Relaxed point defects in Ga3LiMg3Te8 (P-4)

Each is one defect in a periodic cell, named by the atoms that it adds and removes. Nearby atoms may have rearranged, and its site needn't be the most stable one. Unless it was free, the lattice is the bulk crystal's, which may come from another functional.

One interstitial Mg atom (Ga12Li4Mg13Te32, charge +1, atomic moments summing to 0.6 μB), relaxed in r2SCAN:
61
Lattice="-12.5684 0 0 0 -12.5684 0 -6.2842 -6.2842 12.2252" pbc="T T T"
Mg -9.419 -9.444 0.017
Ga -6.189 -12.664 0.238
Ga -12.636 -6.252 0.251
Te -4.633 -10.753 1.34
Te -1.701 -8.126 1.337
Te -10.923 -4.446 1.334
Te -7.938 -1.833 1.328
Te -4.772 -4.605 1.356
Te -1.513 -1.699 1.371
Te -11.139 -11.022 1.538
Te -7.717 -7.851 1.547
Mg -3.105 -12.528 2.921
Mg -3.181 -6.335 2.921
Ga -6.33 -3.165 2.946
Mg -9.37 -12.718 3.021
Ga -6.179 -9.513 3.043
Ga -12.689 -9.348 3.026
Mg -9.485 -6.138 3.02
Ga -12.52 -3.134 2.96
Te -4.788 -14.185 4.433
Te -14.039 -4.71 4.439
Te -7.761 -10.99 4.517
Te -11.072 -7.895 4.497
Te -11.103 -14.207 4.595
Te -14.038 -10.97 4.574
Te -4.809 -7.9 4.581
Te -7.732 -4.666 4.589
Mg -3.122 -3.156 6.026
Li -6.244 -12.619 6.137
Mg -9.414 -9.431 6.134
Li -12.574 -6.287 6.136
Mg -9.417 -15.722 6.177
Li -12.521 -12.54 6.181
Mg -15.708 -9.439 6.167
Li -6.291 -6.306 6.193
Te -14.139 -14.115 7.684
Te -4.654 -4.759 7.717
Te -7.926 -14.022 7.774
Te -4.653 -11.113 7.772
Te -10.946 -11.044 7.789
Te -14.181 -7.778 7.779
Te -7.858 -7.831 7.775
Te -10.905 -4.863 7.765
Ga -15.612 -12.597 9.22
Ga -15.774 -6.305 9.248
Mg -6.353 -15.76 9.273
Mg -12.466 -15.693 9.262
Ga -9.413 -12.514 9.348
Ga -9.405 -6.37 9.328
Mg -6.275 -9.496 9.388
Mg -12.548 -9.404 9.393
Te -14.101 -17.442 10.785
Te -17.281 -14.004 10.776
Te -7.992 -17.342 10.907
Te -10.839 -14.118 10.914
Te -14.292 -11.059 10.902
Te -17.107 -7.84 10.915
Te -7.997 -11.022 10.98
Te -10.816 -7.862 10.968
Ga -12.525 -12.539 12.165
Ga -6.315 -6.356 12.165

One interstitial Ga atom (Ga13Li4Mg12Te32, charge +3), loosely relaxed in r2SCAN:
61
Lattice="-12.5684 0 0 0 -12.5684 0 -6.2842 -6.2842 12.2252" pbc="T T T"
Ga -9.417 -9.44 0.027
Ga -6.241 -12.631 0.146
Ga -12.594 -6.255 0.141
Te -4.759 -10.843 1.344
Te -1.509 -8.039 1.347
Te -11.003 -4.553 1.326
Te -4.766 -4.631 1.323
Te -7.838 -1.754 1.332
Te -1.503 -1.672 1.333
Te -11.014 -10.94 1.503
Te -7.819 -7.943 1.506
Mg -3.097 -12.547 2.907
Mg -3.165 -6.326 2.897
Ga -6.26 -3.165 2.935
Ga -12.578 -3.148 2.938
Mg -9.308 -12.705 3.053
Ga -6.255 -9.593 3.078
Ga -12.576 -9.292 3.076
Mg -9.524 -6.167 3.052
Te -4.767 -14.188 4.441
Te -14.06 -4.705 4.445
Te -11.09 -14.235 4.522
Te -14.008 -10.939 4.51
Te -4.813 -7.947 4.5
Te -7.727 -4.658 4.527
Te -7.776 -11.01 4.625
Te -11.045 -7.877 4.615
Mg -3.13 -3.161 6.046
Li -12.5 -12.548 6.132
Mg -15.696 -9.44 6.142
Li -6.319 -6.363 6.137
Li -6.215 -12.656 6.167
Mg -9.418 -9.443 6.249
Li -12.607 -6.246 6.167
Mg -9.413 -3.164 6.152
Te -14.148 -14.085 7.685
Te -4.699 -4.785 7.684
Te -7.928 -14.039 7.777
Te -10.974 -11.08 7.844
Te -4.647 -11.11 7.78
Te -14.204 -7.753 7.785
Te -7.88 -7.792 7.848
Te -10.924 -4.836 7.779
Mg -6.4 -15.823 9.247
Mg -12.44 -15.612 9.247
Ga -15.572 -12.548 9.208
Ga -15.844 -6.313 9.217
Ga -9.421 -12.558 9.355
Mg -6.248 -9.459 9.392
Mg -12.592 -9.408 9.389
Ga -9.427 -6.31 9.359
Te -14.188 -17.338 10.796
Te -17.21 -14.106 10.792
Te -14.304 -11.068 10.941
Te -17.092 -7.814 10.949
Te -8.011 -17.305 10.965
Te -10.817 -14.142 10.968
Te -7.956 -11.054 10.961
Te -10.877 -7.828 10.968
Ga -12.533 -12.563 12.155
Ga -6.3 -6.32 12.156

One interstitial Ga atom (Ga13Li4Mg12Te32, charge +1), loosely relaxed in r2SCAN:
61
Lattice="-12.5684 0 0 0 -12.5684 0 -6.2842 -6.2842 12.2252" pbc="T T T"
Ga -12.565 -6.277 0.001
Ga -8.282 -10.631 1.133
Te -4.812 -10.835 1.298
Te -1.553 -7.977 1.299
Te -11.058 -4.539 1.31
Te -4.711 -4.54 1.305
Te -1.602 -1.753 1.329
Te -7.831 -1.702 1.305
Te -11.181 -10.997 1.419
Te -7.727 -7.846 1.448
Mg -3.167 -12.546 2.855
Mg -3.12 -6.256 2.882
Mg -9.505 -6.205 2.929
Ga -12.597 -3.138 2.94
Ga -6.269 -3.128 2.901
Mg -9.389 -12.601 3.017
Ga -12.63 -9.368 2.951
Ga -6.219 -9.394 3.066
Te -7.751 -4.654 4.45
Te -11.086 -14.226 4.517
Te -4.794 -14.172 4.455
Te -14.076 -10.959 4.456
Te -11.081 -7.907 4.479
Te -4.707 -7.868 4.539
Te -14.061 -4.667 4.5
Te -7.739 -10.923 4.607
Mg -3.151 -15.695 6.096
Li -12.573 -12.56 6.091
Mg -15.702 -9.492 6.142
Li -12.589 -6.308 6.113
Li -6.282 -6.266 6.095
Mg -9.386 -3.162 6.112
Li -6.248 -12.616 6.164
Mg -9.443 -9.397 6.163
Te -14.207 -14.025 7.724
Te -10.964 -11.086 7.738
Te -14.206 -7.805 7.739
Te -7.874 -7.752 7.736
Te -10.932 -4.819 7.699
Te -4.709 -4.751 7.737
Te -7.9 -14.071 7.769
Te -4.673 -11.104 7.787
Mg -12.468 -15.609 9.202
Ga -15.818 -6.339 9.207
Ga -15.713 -12.584 9.332
Ga -9.414 -12.55 9.285
Mg -12.576 -9.445 9.329
Mg -6.292 -9.434 9.325
Ga -9.416 -6.282 9.269
Mg -6.293 -15.698 9.389
Te -14.11 -17.422 10.645
Te -8.031 -17.322 10.915
Te -10.832 -14.099 10.898
Te -14.279 -11.028 10.923
Te -7.983 -11.036 10.896
Te -10.779 -7.895 10.866
Te -17.153 -7.826 10.909
Te -17.124 -14.121 10.96
Ga -12.498 -12.505 12.171
Ga -12.488 -6.394 12.169
Ga -6.387 -6.366 12.184

One interstitial Ga atom (Ga13Li4Mg12Te32, charge +2, atomic moments summing to 0.6 μB), relaxed in r2SCAN:
61
Lattice="-12.5684 0 0 0 -12.5684 0 -6.2842 -6.2842 12.2252" pbc="T T T"
Ga -6.244 -12.615 0.105
Ga -12.593 -6.271 0.102
Ga -9.409 -9.443 0.182
Te -4.748 -10.844 1.335
Te -1.525 -8.028 1.342
Te -11.036 -4.566 1.34
Te -4.633 -4.498 1.354
Te -1.643 -1.807 1.353
Te -7.809 -1.738 1.351
Te -11.185 -11.089 1.48
Te -7.658 -7.78 1.497
Mg -3.129 -12.568 2.917
Mg -3.13 -6.298 2.921
Mg -9.363 -12.682 3.011
Ga -6.239 -9.51 3.03
Ga -12.593 -9.366 3.024
Mg -9.474 -6.174 3.015
Ga -12.621 -3.179 2.957
Ga -6.218 -3.126 2.961
Te -11.11 -14.242 4.503
Te -4.775 -14.157 4.525
Te -14.034 -10.964 4.509
Te -7.78 -10.972 4.543
Te -11.04 -7.911 4.534
Te -4.774 -7.928 4.507
Te -14.051 -4.718 4.532
Te -7.707 -4.645 4.514
Li -12.516 -12.566 6.133
Mg -15.697 -9.456 6.137
Li -6.298 -6.344 6.131
Mg -15.7 -3.154 6.109
Mg -9.415 -3.161 6.117
Li -6.262 -12.592 6.17
Mg -9.415 -9.442 6.2
Li -12.569 -6.313 6.164
Te -14.146 -14.074 7.735
Te -10.936 -4.812 7.75
Te -4.697 -4.797 7.725
Te -7.915 -14.065 7.756
Te -10.958 -11.082 7.809
Te -4.634 -11.109 7.787
Te -14.214 -7.78 7.777
Te -7.887 -7.791 7.81
Mg -6.385 -15.816 9.292
Mg -12.452 -15.629 9.294
Ga -9.406 -12.574 9.318
Ga -15.577 -12.536 9.268
Ga -15.836 -6.34 9.256
Ga -9.442 -6.297 9.316
Mg -6.249 -9.454 9.363
Mg -12.589 -9.42 9.365
Te -14.185 -17.375 10.788
Te -17.218 -14.081 10.796
Te -7.953 -11.06 10.917
Te -10.878 -7.82 10.924
Te -8.033 -17.344 10.951
Te -10.802 -14.103 10.958
Te -14.268 -11.029 10.967
Te -17.127 -7.852 10.966
Ga -12.413 -12.443 12.203
Ga -6.425 -6.444 12.194

Te in place of one Li atom (Ga12Li3Mg12Te33, charge +1), loosely relaxed in r2SCAN:
60
Lattice="-12.5684 0 0 0 -12.5684 0 -6.2842 -6.2842 12.2252" pbc="T T T"
Ga -12.576 -6.26 0.042
Ga -6.307 -6.24 0.023
Ga -6.275 -0.069 0.017
Te -11.084 -10.788 1.213
Te -4.756 -10.859 1.267
Te -7.843 -7.951 1.31
Te -1.608 -7.951 1.258
Te -11.028 -4.556 1.321
Te -4.778 -4.532 1.329
Te -7.843 -1.72 1.339
Te -1.581 -1.65 1.294
Mg -9.393 -12.405 2.728
Ga -12.643 -9.382 2.839
Ga -12.675 -3.173 2.824
Mg -3.114 -12.468 2.893
Ga -6.277 -9.407 2.865
Mg -3.172 -6.265 2.866
Mg -9.395 -6.228 2.925
Ga -6.301 -3.118 2.964
Te -10.861 -14.343 4.222
Te -13.954 -10.945 4.429
Te -7.763 -10.942 4.43
Te -11.121 -7.866 4.395
Te -4.784 -7.92 4.437
Te -4.787 -14.123 4.453
Te -7.727 -4.663 4.549
Te -14.073 -4.649 4.475
Mg -9.45 -9.385 5.937
Mg -15.647 -9.448 5.993
Mg -3.255 -3.189 6.03
Li -6.296 -12.565 6.1
Li -6.275 -6.367 6.121
Li -12.562 -6.29 6.081
Mg -9.402 -15.723 6.197
Te -12.1 -13.282 6.731
Te -4.67 -11.027 7.668
Te -7.963 -7.839 7.707
Te -14.24 -7.728 7.674
Te -10.968 -4.831 7.74
Te -7.887 -14.017 7.779
Te -4.72 -4.806 7.752
Te -10.835 -10.966 7.893
Te -14.47 -14.339 8.082
Mg -6.266 -9.397 9.29
Mg -12.707 -9.316 9.332
Ga -15.728 -6.268 9.293
Ga -9.446 -6.33 9.273
Mg -12.465 -15.794 9.441
Mg -6.288 -15.702 9.356
Ga -9.314 -12.563 9.426
Ga -15.841 -12.417 9.361
Te -14.249 -17.383 10.932
Te -8.024 -17.343 10.858
Te -17.159 -14.049 10.919
Te -10.863 -14.049 10.939
Te -14.3 -10.98 10.91
Te -7.929 -10.958 10.946
Te -10.867 -7.879 10.876
Te -17.146 -7.822 10.892
Ga -6.296 -6.279 12.178

Te in place of one Li atom (Ga12Li3Mg12Te33, charge -1), loosely relaxed in r2SCAN:
60
Lattice="-12.5684 0 0 0 -12.5684 0 -6.2842 -6.2842 12.2252" pbc="T T T"
Ga -0.259 -6.204 0.094
Te -4.692 -10.865 1.313
Te -11.025 -10.776 1.263
Te -7.812 -7.967 1.278
Te -1.687 -8.033 1.313
Te -11.106 -4.578 1.262
Te -4.758 -4.56 1.317
Te -1.521 -1.638 1.318
Te -7.766 -1.625 1.392
Mg -9.413 -12.44 2.849
Mg -9.417 -6.236 2.826
Ga -12.62 -9.391 2.9
Ga -6.264 -9.428 2.878
Mg -3.233 -6.324 2.865
Ga -12.577 -3.153 2.873
Mg -3.055 -12.497 2.968
Ga -6.234 -3.099 2.961
Te -10.973 -14.253 4.336
Te -14.055 -4.773 4.34
Te -11.047 -7.869 4.395
Te -4.69 -14.192 4.521
Te -13.862 -10.994 4.53
Te -7.746 -10.915 4.478
Te -4.774 -7.97 4.489
Te -7.735 -4.666 4.458
Mg -15.455 -15.685 6.067
Li -6.24 -12.567 6.111
Mg -15.58 -9.464 6.051
Mg -9.446 -9.395 6.087
Li -12.531 -6.28 6.056
Li -6.258 -6.329 6.073
Mg -9.387 -3.147 6.101
Te -13.098 -14.157 6.628
Te -10.99 -11.067 7.621
Te -4.609 -4.844 7.632
Te -7.898 -14.019 7.729
Te -4.695 -10.941 7.726
Te -14.139 -7.769 7.707
Te -7.869 -7.781 7.703
Te -10.86 -4.863 7.706
Te -15.009 -14.381 8.673
Mg -12.46 -15.613 9.085
Mg -6.169 -15.664 9.245
Ga -9.458 -12.445 9.21
Mg -12.471 -9.397 9.26
Ga -15.652 -6.256 9.259
Ga -9.36 -6.306 9.273
Mg -6.28 -9.341 9.354
Ga -15.941 -12.193 9.578
Te -14.096 -17.352 10.82
Te -7.902 -17.298 10.813
Te -10.886 -14.02 10.801
Te -8.074 -10.915 10.862
Te -17.087 -7.775 10.903
Te -10.773 -7.847 10.894
Te -17.371 -13.906 11.04
Te -14.229 -10.823 10.986
Ga -18.814 -18.813 12.209
Ga -12.585 -12.529 12.18
Ga -12.487 -6.316 12.204

Te in place of one Li atom (Ga12Li3Mg12Te33, charge +2, atomic moments summing to 0.6 μB), relaxed in r2SCAN:
60
Lattice="-12.5684 0 0 0 -12.5684 0 -6.2842 -6.2842 12.2252" pbc="T T T"
Ga -6.297 -6.258 0.034
Ga -0.012 -6.327 0.021
Ga -6.256 -0.032 0.007
Te -4.729 -10.852 1.285
Te -11.066 -10.82 1.254
Te -7.828 -7.981 1.311
Te -1.587 -8.016 1.299
Te -11.044 -4.603 1.292
Te -4.747 -4.544 1.303
Te -7.812 -1.722 1.306
Te -1.576 -1.678 1.273
Mg -9.33 -12.43 2.726
Ga -12.682 -3.219 2.787
Mg -3.176 -12.587 2.865
Ga -12.559 -9.395 2.875
Ga -6.259 -9.413 2.881
Mg -9.406 -6.269 2.892
Mg -3.155 -6.275 2.857
Ga -6.288 -3.148 2.925
Te -10.859 -14.368 4.182
Te -7.745 -10.942 4.446
Te -11.111 -7.871 4.443
Te -4.743 -7.941 4.444
Te -4.822 -14.164 4.47
Te -14.07 -10.93 4.459
Te -14.06 -4.668 4.465
Te -7.715 -4.709 4.495
Mg -9.368 -9.336 5.965
Mg -3.245 -3.215 6.014
Li -6.3 -12.567 6.104
Li -6.229 -6.359 6.126
Li -12.563 -6.273 6.101
Mg -9.356 -3.215 6.143
Mg -15.712 -9.406 6.164
Te -12.194 -12.995 6.471
Te -7.93 -14.017 7.733
Te -4.718 -11.047 7.731
Te -7.924 -7.788 7.745
Te -14.223 -7.696 7.724
Te -10.973 -4.785 7.732
Te -4.701 -4.781 7.767
Te -10.83 -10.853 7.908
Te -14.42 -14.227 7.959
Mg -6.317 -15.688 9.328
Ga -15.743 -6.254 9.324
Ga -9.442 -6.28 9.277
Mg -12.524 -15.798 9.435
Ga -9.36 -12.588 9.39
Ga -15.851 -12.429 9.397
Mg -6.303 -9.398 9.356
Mg -12.721 -9.281 9.406
Te -8.02 -17.31 10.875
Te -17.142 -14.118 10.915
Te -10.887 -14.071 10.908
Te -14.298 -11.002 10.933
Te -17.149 -7.816 10.916
Te -10.842 -7.843 10.883
Te -14.281 -17.345 10.957
Te -7.97 -11.022 10.954
Ga -6.305 -6.27 12.179

Te in place of one Mg atom (Ga12Li4Mg11Te33, charge +2), loosely relaxed in r2SCAN:
60
Lattice="-12.5684 0 0 0 -12.5684 0 -6.2842 -6.2842 12.2252" pbc="T T T"
Ga -12.571 -12.551 0.021
Ga -12.564 -6.302 0.015
Ga -6.342 -12.553 0.09
Ga -6.279 -6.291 0.078
Te -4.734 -10.875 1.316
Te -11.029 -10.846 1.308
Te -7.844 -8.001 1.324
Te -1.548 -7.996 1.3
Te -11.003 -4.592 1.294
Te -4.76 -4.544 1.312
Te -7.845 -1.735 1.334
Te -1.537 -1.69 1.316
Mg -9.433 -12.555 2.886
Mg -3.144 -12.582 2.909
Ga -12.573 -9.419 2.894
Ga -6.277 -9.425 2.917
Mg -9.417 -6.277 2.909
Mg -3.133 -6.272 2.859
Ga -12.548 -3.136 2.902
Ga -6.288 -3.14 2.952
Te -14.045 -4.665 4.445
Te -11.075 -14.185 4.466
Te -4.795 -14.191 4.492
Te -14.043 -10.951 4.457
Te -7.754 -10.955 4.467
Te -11.095 -7.897 4.457
Te -4.787 -7.887 4.45
Te -7.768 -4.668 4.499
Li -12.65 -12.634 6.049
Mg -3.205 -9.506 6.023
Mg -9.364 -9.346 6.017
Li -6.287 -12.579 6.111
Li -6.286 -6.31 6.103
Li -12.512 -6.248 6.063
Mg -15.686 -3.142 6.084
Mg -9.436 -3.146 6.1
Te -10.805 -11.225 7.588
Te -7.905 -14.067 7.748
Te -4.703 -11.061 7.747
Te -14.313 -7.669 7.669
Te -4.651 -4.811 7.716
Te -14.2 -14.051 7.76
Te -7.903 -7.775 7.755
Te -10.967 -4.782 7.754
Ga -15.801 -12.615 9.248
Ga -9.364 -6.205 9.248
Mg -12.574 -15.697 9.34
Mg -6.269 -15.724 9.325
Te -12.55 -9.439 9.261
Ga -9.349 -12.632 9.39
Mg -6.295 -9.416 9.355
Ga -15.805 -6.209 9.414
Te -14.264 -17.309 10.928
Te -7.985 -17.292 10.917
Te -17.146 -14.125 10.916
Te -10.892 -14.089 10.931
Te -7.983 -11.026 10.938
Te -17.154 -7.831 10.949
Te -14.439 -11.075 10.998
Te -10.751 -7.727 10.994

Te in place of one Mg atom (Ga12Li4Mg11Te33, charge +1, atomic moments summing to 0.6 μB), loosely relaxed in r2SCAN:
60
Lattice="-12.5684 0 0 0 -12.5684 0 -6.2842 -6.2842 12.2252" pbc="T T T"
Ga -6.364 -12.507 0.039
Ga -0.007 -12.54 0.012
Ga -0.012 -6.291 0.009
Ga -6.33 -6.311 0.056
Te -4.763 -10.861 1.324
Te -11.041 -10.83 1.321
Te -7.851 -8.024 1.346
Te -1.562 -7.971 1.321
Te -11.015 -4.58 1.287
Te -4.791 -4.551 1.285
Te -7.855 -1.699 1.313
Te -1.526 -1.696 1.322
Mg -3.15 -12.571 2.886
Mg -9.436 -12.536 2.887
Ga -12.596 -9.417 2.914
Ga -6.267 -9.413 2.944
Mg -9.439 -6.282 2.891
Mg -3.155 -6.242 2.869
Ga -12.54 -3.124 2.911
Ga -6.308 -3.129 2.917
Te -11.068 -14.171 4.476
Te -4.802 -14.192 4.462
Te -14.092 -10.925 4.47
Te -7.761 -10.941 4.484
Te -11.117 -7.88 4.466
Te -4.783 -7.872 4.474
Te -14.04 -4.654 4.452
Te -7.781 -4.667 4.466
Li -12.686 -12.63 6.029
Mg -9.375 -9.322 6.028
Li -6.285 -12.584 6.096
Mg -3.164 -9.416 6.117
Li -12.576 -6.274 6.119
Li -6.3 -6.297 6.098
Mg -9.42 -3.14 6.091
Mg -3.14 -3.149 6.075
Te -10.759 -11.298 7.514
Te -7.839 -14.122 7.735
Te -14.23 -14.046 7.746
Te -4.727 -11.05 7.731
Te -4.656 -4.818 7.701
Te -10.981 -4.747 7.726
Te -14.212 -7.745 7.751
Te -7.924 -7.745 7.77
Ga -15.835 -12.609 9.239
Mg -6.222 -15.752 9.325
Mg -12.603 -15.696 9.334
Ga -9.329 -12.669 9.316
Ga -15.74 -6.281 9.306
Ga -9.392 -6.149 9.257
Mg -6.308 -9.405 9.358
Te -12.18 -9.808 9.571
Te -14.318 -17.292 10.896
Te -7.965 -17.254 10.911
Te -17.157 -14.123 10.925
Te -10.904 -14.084 10.899
Te -8.009 -11.041 10.905
Te -17.168 -7.799 10.915
Te -14.461 -11.113 10.978
Te -10.706 -7.61 11.043

Te in place of one Ga atom (Ga11Li4Mg12Te33, charge +3), relaxed in r2SCAN:
60
Lattice="-12.5684 0 0 0 -12.5684 0 -6.2842 -6.2842 12.2252" pbc="T T T"
Ga -6.256 -6.134 0.152
Ga -6.312 -0.172 0.18
Te -10.403 -10.956 0.778
Te -2.066 -7.948 0.895
Te -4.81 -10.888 1.281
Te -7.768 -7.966 1.287
Te -11.18 -4.698 1.298
Te -1.371 -1.577 1.299
Te -4.737 -4.446 1.424
Te -7.84 -1.861 1.429
Mg -3.184 -12.622 2.799
Te -12.591 -9.436 2.779
Mg -9.402 -6.252 2.805
Mg -9.314 -12.624 2.907
Ga -6.276 -9.415 2.936
Mg -3.199 -6.208 2.909
Ga -12.551 -3.128 2.909
Ga -6.291 -3.164 3.107
Te -11.084 -14.15 4.447
Te -4.71 -14.2 4.546
Te -14.148 -10.958 4.541
Te -7.727 -10.964 4.482
Te -11.043 -7.91 4.533
Te -4.805 -7.869 4.465
Te -14.018 -4.669 4.457
Te -7.884 -4.679 4.558
Li -6.228 -12.59 6.105
Li -6.333 -6.296 6.094
Mg -9.531 -15.671 6.19
Li -12.609 -12.725 6.18
Mg -9.426 -9.588 6.156
Mg -15.715 -9.263 6.16
Li -12.523 -6.128 6.187
Mg -15.622 -3.186 6.181
Te -7.913 -14.011 7.721
Te -11.066 -11.123 7.745
Te -4.557 -11.104 7.656
Te -14.087 -7.709 7.749
Te -8.044 -7.72 7.661
Te -4.693 -4.829 7.715
Te -14.152 -14.151 7.972
Te -11.031 -4.675 8.001
Mg -6.319 -9.434 9.071
Ga -9.357 -12.437 9.22
Ga -15.845 -6.437 9.194
Mg -6.292 -15.695 9.263
Ga -15.709 -12.533 9.356
Mg -12.571 -9.417 9.387
Ga -9.45 -6.283 9.368
Mg -12.571 -15.659 9.713
Te -8.057 -10.814 10.783
Te -17.094 -8.094 10.755
Te -7.838 -17.398 10.889
Te -17.275 -14.023 10.886
Te -14.263 -11.016 10.963
Te -10.87 -7.831 10.974
Te -14.492 -17.562 11.069
Te -10.669 -13.897 11.079
Ga -18.618 -6.401 12.016
Ga -6.497 -12.486 12.053

Te in place of one Ga atom (Ga11Li4Mg12Te33, charge +1), relaxed in r2SCAN:
60
Lattice="-12.5684 0 0 0 -12.5684 0 -6.2842 -6.2842 12.2252" pbc="T T T"
Ga -6.29 -12.574 0.022
Te -12.544 -12.6 0.134
Ga -6.282 -6.288 0.054
Te -4.772 -10.868 1.341
Te -7.849 -7.992 1.341
Te -1.506 -7.993 1.325
Te -11.084 -4.573 1.316
Te -4.731 -4.564 1.337
Te -10.699 -10.523 1.371
Te -1.899 -2.017 1.356
Te -7.814 -1.695 1.354
Mg -3.196 -12.592 2.92
Mg -9.378 -12.519 2.921
Ga -6.314 -9.433 2.948
Ga -12.476 -9.339 2.939
Mg -9.445 -6.256 2.894
Mg -3.135 -6.303 2.892
Ga -12.685 -3.223 2.925
Ga -6.266 -3.129 2.951
Te -11.143 -14.184 4.361
Te -13.988 -10.966 4.378
Te -4.811 -14.191 4.545
Te -4.788 -7.918 4.462
Te -7.77 -4.662 4.468
Te -7.749 -10.942 4.555
Te -11.057 -7.838 4.554
Te -14.085 -4.732 4.55
Mg -15.657 -9.456 6.025
Mg -9.468 -3.114 6.019
Li -12.56 -12.587 6.083
Mg -9.42 -9.408 6.146
Li -6.279 -6.299 6.085
Mg -15.718 -3.16 6.144
Li -6.286 -12.58 6.169
Li -12.551 -6.262 6.175
Te -7.943 -14.089 7.723
Te -14.187 -14.048 7.737
Te -10.958 -11.091 7.73
Te -4.627 -11.058 7.708
Te -14.153 -7.821 7.72
Te -7.893 -7.735 7.773
Te -4.682 -4.833 7.764
Te -10.955 -4.725 7.752
Ga -15.635 -6.283 9.233
Mg -12.586 -15.671 9.35
Mg -6.248 -15.66 9.29
Ga -9.454 -12.596 9.274
Ga -15.693 -12.539 9.28
Mg -12.556 -9.464 9.34
Mg -6.315 -9.49 9.275
Ga -9.498 -6.292 9.258
Te -17.004 -7.963 10.817
Te -14.263 -17.341 10.883
Te -8.086 -17.22 10.872
Te -17.135 -14.074 10.867
Te -10.861 -14.109 10.922
Te -7.994 -11.074 10.855
Te -14.27 -11.032 10.918
Te -10.875 -7.81 10.896
Ga -6.289 -12.577 12.205

Li in place of one Te atom (Ga12Li5Mg12Te31, charge +1), relaxed in r2SCAN:
60
Lattice="-12.5684 0 0 0 -12.5684 0 -6.2842 -6.2842 12.2252" pbc="T T T"
Ga -0.091 -6.266 0.021
Ga -6.266 -0.039 0.059
Li -9.521 -9.474 0.208
Ga -12.696 -12.001 0.436
Te -1.602 -8.031 1.222
Te -11.065 -4.576 1.283
Te -4.696 -4.627 1.345
Te -7.824 -1.798 1.305
Te -1.527 -1.578 1.316
Te -4.758 -10.896 1.366
Te -7.724 -7.888 1.481
Ga -12.691 -9.969 2.387
Mg -9.585 -6.323 2.944
Mg -3.074 -6.344 2.914
Ga -6.313 -3.293 2.927
Ga -12.593 -3.106 2.869
Mg -3.275 -12.705 2.964
Ga -6.202 -9.449 3.003
Mg -8.867 -13.03 3.429
Te -11.168 -8.313 4.104
Te -14.151 -11.034 4.38
Te -4.913 -14.301 4.535
Te -11.114 -14.168 4.489
Te -4.75 -7.895 4.532
Te -14.007 -4.67 4.466
Te -7.877 -4.724 4.508
Te -7.668 -10.906 4.629
Li -12.543 -6.536 5.925
Li -12.627 -12.526 6.084
Mg -15.666 -9.449 6.125
Mg -9.529 -9.407 6.082
Li -6.333 -6.328 6.144
Mg -3.151 -3.204 6.097
Mg -9.525 -3.197 6.153
Li -6.162 -12.526 6.272
Te -14.234 -14.056 7.715
Te -7.994 -14.001 7.669
Te -11.038 -11.041 7.749
Te -11.034 -4.925 7.692
Te -4.726 -4.775 7.744
Te -7.954 -7.808 7.78
Te -14.259 -7.741 7.811
Te -4.654 -10.936 7.912
Mg -12.548 -15.697 9.232
Mg -6.432 -15.714 9.248
Ga -15.683 -12.551 9.301
Ga -9.474 -12.514 9.273
Ga -9.448 -6.288 9.324
Mg -12.626 -9.396 9.366
Ga -15.83 -6.247 9.353
Mg -6.28 -9.231 9.552
Te -17.288 -14.079 10.815
Te -10.871 -14.123 10.847
Te -14.2 -17.338 10.864
Te -8.152 -17.172 10.896
Te -8.039 -10.999 10.911
Te -10.875 -7.836 10.94
Te -14.276 -11.069 10.951
Te -17.298 -7.421 11.181
Ga -12.505 -12.572 12.182

Li in place of one Te atom (Ga12Li5Mg12Te31, charge +3), relaxed in r2SCAN:
60
Lattice="-12.5684 0 0 0 -12.5684 0 -6.2842 -6.2842 12.2252" pbc="T T T"
Ga -0.055 -6.242 0.017
Ga -6.276 -0.047 0.042
Li -9.42 -9.416 0.101
Te -4.799 -10.831 1.298
Te -1.579 -8.015 1.309
Te -11.044 -4.564 1.276
Te -4.716 -4.59 1.276
Te -7.808 -1.802 1.28
Te -1.653 -1.775 1.377
Te -7.754 -7.872 1.519
Mg -3.185 -12.488 2.866
Mg -3.207 -6.272 2.905
Mg -9.427 -6.12 2.944
Ga -12.583 -3.209 2.907
Ga -6.216 -3.186 2.902
Ga -6.24 -9.464 3.01
Mg -8.907 -13.063 3.386
Ga -12.935 -8.906 3.37
Te -4.783 -14.169 4.439
Te -11.154 -14.194 4.464
Te -14.002 -10.942 4.489
Te -4.755 -7.941 4.524
Te -14.075 -4.697 4.47
Te -7.743 -4.594 4.523
Te -7.763 -10.912 4.588
Te -10.991 -7.823 4.564
Li -6.329 -6.35 6.089
Mg -9.516 -3.168 6.132
Mg -3.165 -3.151 6.078
Li -12.552 -12.587 6.185
Li -6.26 -12.625 6.153
Mg -15.73 -9.487 6.178
Li -12.65 -6.285 6.172
Mg -9.473 -9.48 6.251
Te -14.211 -14.096 7.739
Te -7.987 -14.052 7.708
Te -11.026 -4.817 7.745
Te -4.719 -4.818 7.682
Te -4.666 -11.153 7.77
Te -11.03 -11.093 7.823
Te -14.22 -7.82 7.783
Te -7.926 -7.783 7.786
Mg -6.392 -15.778 9.21
Ga -15.803 -6.306 9.214
Mg -12.569 -15.693 9.327
Ga -15.688 -12.616 9.298
Ga -9.469 -12.589 9.309
Mg -6.308 -9.525 9.3
Ga -9.538 -6.324 9.262
Mg -12.633 -9.455 9.412
Te -14.258 -17.424 10.832
Te -17.323 -14.116 10.817
Te -8.058 -17.347 10.894
Te -10.844 -14.158 10.928
Te -8.042 -11.042 10.905
Te -17.133 -7.878 10.919
Te -10.882 -7.849 10.929
Te -14.32 -11.112 10.959
Ga -6.696 -6.764 11.778
Ga -12.527 -12.586 12.204
